Relaxed structures: Fm-3m VN(100) on Immm Li2PdO2(011)

7 cells of VN(100) on 4 of Li2PdO2(011), with [013] along [31-1]; the film is strained by +3.0% and −2.4% in the plane and +0.1% along its normal. The learned potential PET-MAD placed the film on the substrate, for up to three pairs of terminations. DFT then relaxed up to 6 Å on each side of the interface, with the rest of the substrate held and the rest of the film rigid, and the same atoms of each slab alone.

The interface (56 Li, 42 N, 56 O, 28 Pd and 42 V atoms), relaxed in r2SCAN+rVV10:
224
Lattice="4.4827 4.9451 0 -7.4711 4.9451 0 0 0 48" pbc="T T F"
Li -1.486 1.165 6.601
Li -5.969 6.11 6.601
Li -2.98 6.11 6.601
Li 0.008 6.11 6.601
O -2.984 2.253 7.028
O 0.005 2.253 7.028
O -4.478 7.198 7.028
O -1.49 7.198 7.028
Pd -4.478 3.559 7.517
Pd -1.49 3.559 7.517
Pd 1.498 3.559 7.517
Pd -2.984 8.504 7.517
O -5.974 4.852 8.018
O -2.985 4.852 8.018
O 0.003 4.852 8.018
O 2.992 4.852 8.018
Li 0.004 1.137 8.588
Li -4.479 6.083 8.588
Li -1.491 6.083 8.588
Li 1.498 6.083 8.588
Li -5.973 4.504 9.916
Li -2.984 4.504 9.916
Li 0.004 4.504 9.916
Li 2.993 4.504 9.916
O 0.001 0.811 10.448
O -4.481 5.756 10.448
O -1.493 5.756 10.448
O 1.495 5.756 10.448
Pd -1.494 2.097 10.957
Pd 1.495 2.097 10.957
Pd -2.988 7.042 10.957
Pd 0.001 7.042 10.957
O -2.988 3.381 11.466
O 0 3.381 11.466
O 2.989 3.381 11.466
O -1.494 8.326 11.466
Li -4.483 4.64 11.979
Li -1.494 4.64 11.979
Li 1.494 4.64 11.979
Li -2.989 9.585 11.979
Li -2.988 3.09 13.363
Li 0 3.09 13.363
Li -4.483 8.035 13.363
Li -1.494 8.035 13.363
O -4.483 4.349 13.876
O -1.494 4.349 13.876
O 1.494 4.349 13.876
O -2.989 9.294 13.876
Pd -5.977 5.633 14.399
Pd -2.988 5.633 14.399
Pd 0 5.633 14.399
Pd 2.988 5.633 14.399
O 0 1.972 14.922
O -4.483 6.918 14.922
O -1.494 6.918 14.922
O 1.494 6.918 14.922
Li -4.483 3.231 15.435
Li -1.494 3.231 15.435
Li 1.494 3.231 15.435
Li -2.989 8.177 15.435
Li 0 1.681 16.819
Li -4.483 6.627 16.819
Li -1.494 6.627 16.819
Li 1.494 6.627 16.819
O -1.494 2.941 17.332
O 1.494 2.941 17.332
O -2.989 7.886 17.332
O 0 7.886 17.332
Pd -5.977 4.225 17.855
Pd -2.988 4.225 17.855
Pd 0 4.225 17.855
Pd 2.988 4.225 17.855
O 0 0.564 18.378
O -4.483 5.509 18.378
O -1.494 5.509 18.378
O 1.494 5.509 18.378
Li -1.494 1.823 18.891
Li 1.494 1.823 18.891
Li -2.989 6.768 18.891
Li 0 6.768 18.891
Li 0 0.273 20.275
Li -4.483 5.218 20.275
Li -1.494 5.218 20.275
Li 1.494 5.218 20.275
O -1.494 1.532 20.788
O -5.977 6.477 20.788
O -2.989 6.477 20.788
O 0 6.477 20.788
Pd -2.988 2.817 21.311
Pd 0 2.817 21.311
Pd -4.483 7.762 21.311
Pd -1.494 7.762 21.311
O -4.483 4.101 21.835
O -1.494 4.101 21.835
O 1.494 4.101 21.835
O -2.988 9.046 21.835
Li -5.977 5.36 22.348
Li -2.989 5.36 22.348
Li 0 5.36 22.348
Li 2.988 5.36 22.348
Li -4.483 3.81 23.731
Li -1.494 3.81 23.731
Li 1.494 3.81 23.731
Li -2.988 8.755 23.731
O -5.977 5.069 24.244
O -2.989 5.069 24.244
O 0 5.069 24.244
O 2.988 5.069 24.244
Pd 0 1.409 24.762
Pd -4.481 6.35 24.769
Pd -1.494 6.35 24.769
Pd 1.492 6.354 24.764
O -1.5 2.7 25.262
O 1.497 2.689 25.287
O -2.982 7.63 25.298
O -0.004 7.633 25.299
Li 3.006 3.946 25.772
Li -5.975 3.959 25.828
Li -3.017 3.963 25.822
Li 0.003 3.953 25.781
Li -1.488 2.439 27.118
Li 1.509 2.396 27.182
Li -2.98 7.313 27.198
Li -0.015 7.31 27.194
O -0.016 3.669 27.646
O 3.048 3.703 27.626
O -3.052 3.63 27.726
O -1.481 8.589 27.74
Pd 1.508 4.925 28.203
Pd -4.498 4.946 28.334
Pd -1.538 4.891 28.281
Pd -7.433 4.981 28.253
O -1.48 1.309 28.602
O -0.034 6.077 28.923
O -5.955 6.346 28.876
O -3.019 6.2 29.006
Li -2.964 2.334 29.132
Li 0.025 2.549 29.136
Li -1.475 7.36 29.185
Li -4.408 7.57 29.158
N 0.471 3.684 31.021
N 1.438 6.728 31.095
N -1.374 7.349 31.118
N -4.174 8.037 31.075
N -0.355 0.944 31.229
N -2.228 4.424 31.194
N -4.97 5.192 31.183
V -0.167 5.616 31.2
V -3.101 6.202 31.227
V 1.592 1.931 31.298
V 2.227 4.867 31.304
V -1.301 2.645 31.424
V -4.062 3.539 31.425
V -2.268 9.216 31.381
V 0.472 3.81 33.085
V 1.284 6.484 33.141
V -1.588 7.1 33.064
V -4.27 7.84 33.068
N 2.312 4.755 33.235
V -5.282 5.113 33.211
N -0.5 5.497 33.228
V -0.316 0.846 33.27
N 1.391 2.004 33.286
N -1.359 2.666 33.291
N -4.149 3.361 33.278
V -2.322 4.503 33.257
N -3.368 6.142 33.285
N -2.468 8.895 33.291
N 0.505 3.777 35.239
N -1.418 7.236 35.243
N -0.361 0.907 35.309
V -4.121 3.388 35.297
N -2.304 4.443 35.314
N -5.061 5.191 35.284
N 1.393 6.582 35.255
N -4.176 8 35.258
V 1.541 2.088 35.406
V -1.193 2.767 35.411
V 2.333 4.796 35.356
V -0.334 5.585 35.4
V -3.178 6.305 35.401
V -2.293 9.039 35.37
V -0.548 0.793 37.322
N 1.267 1.852 37.322
N -1.508 2.559 37.322
N -4.283 3.265 37.322
V 0.306 3.619 37.322
V -2.469 4.325 37.322
N 2.121 4.678 37.322
V -5.244 5.031 37.322
N -0.654 5.385 37.322
N -3.429 6.091 37.322
V 1.16 6.444 37.322
V -1.615 7.151 37.322
V -4.39 7.857 37.322
N -2.576 8.917 37.322
N -0.533 0.797 39.354
N 0.321 3.623 39.354
N -2.454 4.329 39.354
N -5.229 5.036 39.354
N 1.175 6.449 39.354
N -1.6 7.155 39.354
N -4.375 7.862 39.354
V 1.281 1.858 39.461
V -1.494 2.565 39.461
V -4.269 3.271 39.461
V 2.135 4.684 39.461
V -0.64 5.39 39.461
V -3.415 6.097 39.461
V -2.561 8.923 39.461
V -0.553 0.786 41.263
V 0.301 3.612 41.263
V -2.474 4.319 41.263
V -5.249 5.025 41.263
V 1.155 6.438 41.263
V -1.62 7.144 41.263
V -4.395 7.851 41.263
N 1.271 1.849 41.509
N -1.504 2.555 41.509
N -4.279 3.262 41.509
N 2.124 4.675 41.509
N -0.651 5.381 41.509
N -3.426 6.088 41.509
N -2.572 8.914 41.509

The strained slab of Fm-3m VN(100) alone (42 N and 42 V atoms), relaxed in r2SCAN+rVV10:
84
Lattice="4.4827 4.9451 0 -7.4711 4.9451 0 0 0 24" pbc="T T F"
N -1.421 7.301 6.73
N -0.346 0.921 6.784
N 0.526 3.765 6.774
N -4.997 5.165 6.819
N 1.391 6.591 6.815
N -4.179 7.979 6.848
N -2.24 4.447 6.861
V -4.214 3.305 7.044
V 1.454 1.93 7.075
V -1.151 2.723 7.057
V 2.219 4.733 7.057
V -0.444 5.554 7.09
V -3.065 6.267 7.069
V -2.33 9.138 7.074
V -0.344 0.906 8.884
V 0.628 3.744 8.905
V -2.367 4.434 8.912
V -5.025 5.113 8.91
V 1.318 6.533 8.873
V -1.349 7.249 8.881
V -4.333 7.951 8.884
N 1.433 1.905 9.012
N -1.287 2.697 8.951
N -4.089 3.355 8.979
N 2.358 4.839 8.998
N -0.48 5.438 8.997
N -3.218 6.256 8.984
N -2.391 9.003 8.963
N -0.263 0.98 10.984
N 0.571 3.78 10.984
N -2.211 4.484 10.988
N -4.999 5.172 11.005
N 1.415 6.584 10.986
N -1.332 7.334 10.969
N -4.136 8 10.977
V 1.604 2.069 11.129
V -1.197 2.755 11.107
V -3.939 3.458 11.118
V 2.485 4.9 11.125
V -0.372 5.582 11.098
V -3.054 6.3 11.114
V -2.35 9.089 11.066
V -0.491 0.809 13.042
N 1.323 1.869 13.042
N -1.452 2.575 13.042
N -4.227 3.282 13.042
V 0.363 3.635 13.042
V -2.412 4.341 13.042
N 2.177 4.695 13.042
V -5.187 5.048 13.042
N -0.598 5.401 13.042
N -3.373 6.107 13.042
V 1.217 6.461 13.042
V -1.558 7.167 13.042
V -4.333 7.874 13.042
N -2.519 8.933 13.042
N -0.477 0.813 15.074
N 0.377 3.639 15.074
N -2.398 4.346 15.074
N -5.173 5.052 15.074
N 1.231 6.465 15.074
N -1.544 7.171 15.074
N -4.319 7.878 15.074
V 1.337 1.875 15.181
V -1.438 2.581 15.181
V -4.213 3.288 15.181
V 2.191 4.701 15.181
V -0.584 5.407 15.181
V -3.359 6.113 15.181
V -2.505 8.939 15.181
V -0.496 0.803 16.984
V 0.357 3.628 16.984
V -2.418 4.335 16.984
V -5.193 5.041 16.984
V 1.211 6.454 16.984
V -1.564 7.161 16.984
V -4.339 7.867 16.984
N 1.327 1.865 17.229
N -1.448 2.572 17.229
N -4.223 3.278 17.229
N 2.181 4.691 17.229
N -0.594 5.398 17.229
N -3.369 6.104 17.229
N -2.515 8.93 17.229
